Relaxed structures from a DFT study of anatase TiO2 with 1 Be for Ti and 1 interstitial Be in 8 formula units; lowest arrangement found, stress-free

They can include metastable forms, forms that only their symmetry keeps from distorting, and reference structures, such as a clean host or a free molecule. Many lattices were held, and may come from another functional. Learned potentials proposed many of the starting structures, and made any amorphous part.

A crystal, started in the anatase structure (2 Be, 16 O and 7 Ti atoms), loosely relaxed in PBEsol with the lattice free:
25
Lattice="3.8006 3.7487 0.0269 3.8046 -3.7528 -0.0184 -0.0107 -0.0569 -9.5452" pbc="T T T"
O 3.756 -2.216 -9.056
O 3.771 2.427 -8.926
O 3.871 -0.047 -7.742
Ti 3.82 1.87 -7.304
Ti 3.835 -1.968 -7.162
O 3.811 -3.754 -6.705
O 1.93 -1.889 -6.705
O 1.923 1.818 -6.702
O 3.839 -1.523 -5.089
Be 3.817 3.434 -5.095
O 3.816 1.772 -5.041
Ti 2.03 -1.875 -4.786
Ti 1.922 1.813 -4.754
O 1.463 0.003 -4.452
O 6.172 0.009 -4.42
O 1.994 1.83 -2.809
O 5.617 1.862 -2.803
Ti 5.66 0.012 -2.314
Ti 1.804 0.015 -2.192
O 3.834 -0.251 -2.102
O 3.791 -3.715 -1.853
O 2.1 0.131 -0.41
O 5.612 0.105 -0.438
Be 7.239 0.077 -0.207
Ti 3.816 -0.364 -0.056

A crystal, started in the anatase structure (2 Be, 16 O and 7 Ti atoms), relaxed in PBEsol with the lattice free:
25
Lattice="3.7945 3.7664 -0.0456 3.7919 -3.7637 -0.0141 0.0742 0.0394 -9.519" pbc="T T T"
O 3.742 1.973 -9.166
O 3.904 -1.809 -9.083
Be 4.33 -2.095 -7.589
O 0.495 0.067 -7.553
O 3.33 0.13 -7.584
Be 1.958 -0.514 -7.366
Ti 3.604 1.931 -7.101
O 5.563 -1.542 -6.807
O 5.586 1.854 -6.818
O 3.669 1.886 -5.232
O 3.714 -1.949 -4.993
Ti 5.718 1.864 -4.873
Ti 5.539 -1.852 -4.795
O 1.84 -0.003 -4.423
O 5.56 0.017 -4.378
O 5.651 -1.866 -2.812
O 5.563 1.904 -2.83
Ti 1.824 -0.003 -2.444
Ti 5.59 0.033 -2.449
O 3.719 -0.014 -2.003
O 7.502 0.07 -2.049
O 1.835 -0.052 -0.465
O 5.618 0.096 -0.417
Ti 7.501 0.042 -0.146
Ti 3.715 0.051 -0.063

A crystal, started in the anatase structure (2 Be, 16 O and 7 Ti atoms), relaxed in r2SCAN+rVV10 with the lattice free:
25
Lattice="3.7994 3.7692 -0.0459 3.7976 -3.7674 -0.0153 0.0765 0.0383 -9.4928" pbc="T T T"
O 3.927 -1.81 -9.059
O 3.73 1.977 -9.15
Be 4.383 -2.112 -7.591
O 3.325 0.136 -7.555
O 0.517 0.066 -7.53
Be 1.973 -0.527 -7.338
Ti 3.614 1.936 -7.078
O 5.572 -1.53 -6.794
O 5.593 1.846 -6.809
O 3.675 1.901 -5.214
O 3.717 -1.962 -4.967
Ti 5.723 1.861 -4.861
Ti 5.536 -1.852 -4.786
O 1.853 -0.002 -4.421
O 5.553 0.016 -4.369
O 5.663 -1.869 -2.799
O 5.561 1.905 -2.822
Ti 1.826 -0.003 -2.439
Ti 5.592 0.034 -2.442
O 3.723 -0.024 -1.999
O 7.509 0.074 -2.049
O 1.836 -0.064 -0.463
O 5.623 0.114 -0.408
Ti 3.717 0.046 -0.058
Ti 7.508 0.037 -0.149

A crystal, started in the anatase structure (2 Be, 16 O and 7 Ti atoms), relaxed in LDA with the lattice free:
25
Lattice="3.7621 3.7396 -0.0452 3.7533 -3.7307 -0.0093 0.0679 0.0449 -9.4177" pbc="T T T"
O 3.702 1.969 -9.064
O 3.855 -1.784 -8.973
Be 4.241 -2.054 -7.469
O 0.48 0.079 -7.461
O 3.303 0.133 -7.494
Be 1.935 -0.493 -7.282
Ti 3.571 1.933 -7.035
O 5.542 1.847 -6.764
O 5.505 -1.521 -6.735
O 3.645 1.886 -5.172
O 3.676 -1.953 -4.962
Ti 5.65 1.85 -4.823
Ti 5.48 -1.834 -4.748
O 1.838 -0.003 -4.384
O 5.492 0.019 -4.336
O 5.6 -1.847 -2.776
O 5.511 1.892 -2.802
Ti 1.809 0 -2.42
Ti 5.541 0.035 -2.419
O 3.684 -0.016 -1.98
O 7.434 0.081 -2.028
O 1.817 -0.05 -0.45
O 5.566 0.101 -0.405
Ti 3.687 0.05 -0.052
Ti 7.439 0.057 -0.131
